Relaxed crystal structures

Li2MoO4 (Fd-3m), relaxed in r2SCAN+U:
{"group": "Fd-3m", "origin": 2, "cell": {"a": 8.416}, "sites": [["Mo", "8a", 0.125, 0.125, 0.125], ["Li", "16d", 0.5, 0.5, 0.5], ["O", "32e", 0.2467, 0.2467, 0.2467]]}

Li2MoO4 (I-42d), relaxed in r2SCAN+U:
{"group": "I-42d", "cell": {"a": 7.115, "c": 6.886}, "sites": [["Li", "8d", 0.1261, 0.25, 0.125], ["Mo", "4b", 0, 0, 0.5], ["O", "16e", 0.2961, 0.4715, 0.1443]]}
